Relaxed crystal structures

CaCuGa6 (P4/mmm), relaxed in r2SCAN+rVV10:
{"group": "P4/mmm", "cell": {"a": 4.301, "c": 7.792}, "sites": [["Ca", "1a", 0, 0, 0], ["Cu", "1b", 0, 0, 0.5], ["Ga", "2h", 0.5, 0.5, 0.1543], ["Ga", "4i", 0, 0.5, 0.3322]]}

KPt3Ga4 (P4/mmm), relaxed in r2SCAN+rVV10:
{"group": "P4/mmm", "cell": {"a": 4.308, "c": 8.13}, "sites": [["K", "1a", 0, 0, 0], ["Pt", "1b", 0, 0, 0.5], ["Pt", "2h", 0.5, 0.5, 0.166], ["Ga", "4i", 0, 0.5, 0.3259]]}

CsPt3Ga4 (P4/mmm), relaxed in r2SCAN+rVV10:
{"group": "P4/mmm", "cell": {"a": 4.306, "c": 9.571}, "sites": [["Cs", "1a", 0, 0, 0], ["Pt", "1b", 0, 0, 0.5], ["Pt", "2h", 0.5, 0.5, 0.2265], ["Ga", "4i", 0, 0.5, 0.3519]]}

CsPt4Ga3 (P4/mmm), relaxed in r2SCAN+rVV10:
{"group": "P4/mmm", "cell": {"a": 4.086, "c": 10.193}, "sites": [["Cs", "1a", 0, 0, 0], ["Ga", "1b", 0, 0, 0.5], ["Ga", "2h", 0.5, 0.5, 0.2183], ["Pt", "4i", 0, 0.5, 0.3537]]}

KPt4Ga3 (P4/mmm), relaxed in r2SCAN+rVV10:
{"group": "P4/mmm", "cell": {"a": 4.083, "c": 8.626}, "sites": [["K", "1a", 0, 0, 0], ["Ga", "1b", 0, 0, 0.5], ["Ga", "2h", 0.5, 0.5, 0.1586], ["Pt", "4i", 0, 0.5, 0.324]]}

CsPd4Ga3 (P4/mmm), relaxed in r2SCAN+rVV10:
{"group": "P4/mmm", "cell": {"a": 4.083, "c": 10.336}, "sites": [["Cs", "1a", 0, 0, 0], ["Ga", "1b", 0, 0, 0.5], ["Ga", "2h", 0.5, 0.5, 0.2241], ["Pd", "4i", 0, 0.5, 0.358]]}

CsIr4Ga3 (P4/mmm), relaxed in r2SCAN+rVV10:
{"group": "P4/mmm", "cell": {"a": 4.117, "c": 10.101}, "sites": [["Cs", "1a", 0, 0, 0], ["Ga", "1b", 0, 0, 0.5], ["Ga", "2h", 0.5, 0.5, 0.2311], ["Ir", "4i", 0, 0.5, 0.3629]]}

CsPtAu2Ga4 (P4/mmm), relaxed in r2SCAN+rVV10:
{"group": "P4/mmm", "cell": {"a": 4.466, "c": 9.189}, "sites": [["Cs", "1a", 0, 0, 0], ["Pt", "1b", 0, 0, 0.5], ["Au", "2h", 0.5, 0.5, 0.2202], ["Ga", "4i", 0, 0.5, 0.3531]]}

Pt4Ga3I (P4/mmm), relaxed in r2SCAN+rVV10:
{"group": "P4/mmm", "cell": {"a": 3.927, "c": 10.424}, "sites": [["I", "1a", 0, 0, 0], ["Ga", "1b", 0, 0, 0.5], ["Ga", "2h", 0.5, 0.5, 0.1984], ["Pt", "4i", 0, 0.5, 0.3482]]}

CsPtGa4Ge2 (P4/mmm), relaxed in r2SCAN+rVV10:
{"group": "P4/mmm", "cell": {"a": 4.125, "c": 10.746}, "sites": [["Cs", "1a", 0, 0, 0], ["Pt", "1b", 0, 0, 0.5], ["Ge", "2h", 0.5, 0.5, 0.2139], ["Ga", "4i", 0, 0.5, 0.3583]]}

CsIrGa4Ge2 (P4/mmm), relaxed in r2SCAN+rVV10:
{"group": "P4/mmm", "cell": {"a": 4.151, "c": 10.507}, "sites": [["Cs", "1a", 0, 0, 0], ["Ir", "1b", 0, 0, 0.5], ["Ge", "2h", 0.5, 0.5, 0.2144], ["Ga", "4i", 0, 0.5, 0.3599]]}

CsPtGa4Si2 (P4/mmm), relaxed in r2SCAN:
{"group": "P4/mmm", "cell": {"a": 4.087, "c": 10.993}, "sites": [["Cs", "1a", 0, 0, 0], ["Pt", "1b", 0, 0, 0.5], ["Si", "2h", 0.5, 0.5, 0.2221], ["Ga", "4i", 0, 0.5, 0.3578]]}

CsPtGa4Ge2 (P4/mmm), relaxed in r2SCAN:
{"group": "P4/mmm", "cell": {"a": 4.148, "c": 10.886}, "sites": [["Cs", "1a", 0, 0, 0], ["Pt", "1b", 0, 0, 0.5], ["Ge", "2h", 0.5, 0.5, 0.218], ["Ga", "4i", 0, 0.5, 0.3603]]}

CsIrGa4Sb2 (P4/mmm), relaxed in r2SCAN:
{"group": "P4/mmm", "cell": {"a": 4.16, "c": 11.85}, "sites": [["Cs", "1a", 0, 0, 0], ["Ir", "1b", 0, 0, 0.5], ["Sb", "2h", 0.5, 0.5, 0.2183], ["Ga", "4i", 0, 0.5, 0.376]]}

CsCoGa4Sb2 (P4/mmm), relaxed in r2SCAN:
{"group": "P4/mmm", "cell": {"a": 3.982, "c": 12.233}, "sites": [["Cs", "1a", 0, 0, 0], ["Co", "1b", 0, 0, 0.5], ["Sb", "2h", 0.5, 0.5, 0.222], ["Ga", "4i", 0, 0.5, 0.3852]]}

RbPtGa4Ge2 (P4/mmm), relaxed in r2SCAN+rVV10:
{"group": "P4/mmm", "cell": {"a": 4.11, "c": 10.314}, "sites": [["Rb", "1a", 0, 0, 0], ["Pt", "1b", 0, 0, 0.5], ["Ge", "2h", 0.5, 0.5, 0.1996], ["Ga", "4i", 0, 0.5, 0.351]]}

CsPtGa4Sn2 (P4/mmm), relaxed in r2SCAN:
{"group": "P4/mmm", "cell": {"a": 4.13, "c": 12.357}, "sites": [["Cs", "1a", 0, 0, 0], ["Pt", "1b", 0, 0, 0.5], ["Sn", "2h", 0.5, 0.5, 0.221], ["Ga", "4i", 0, 0.5, 0.3783]]}
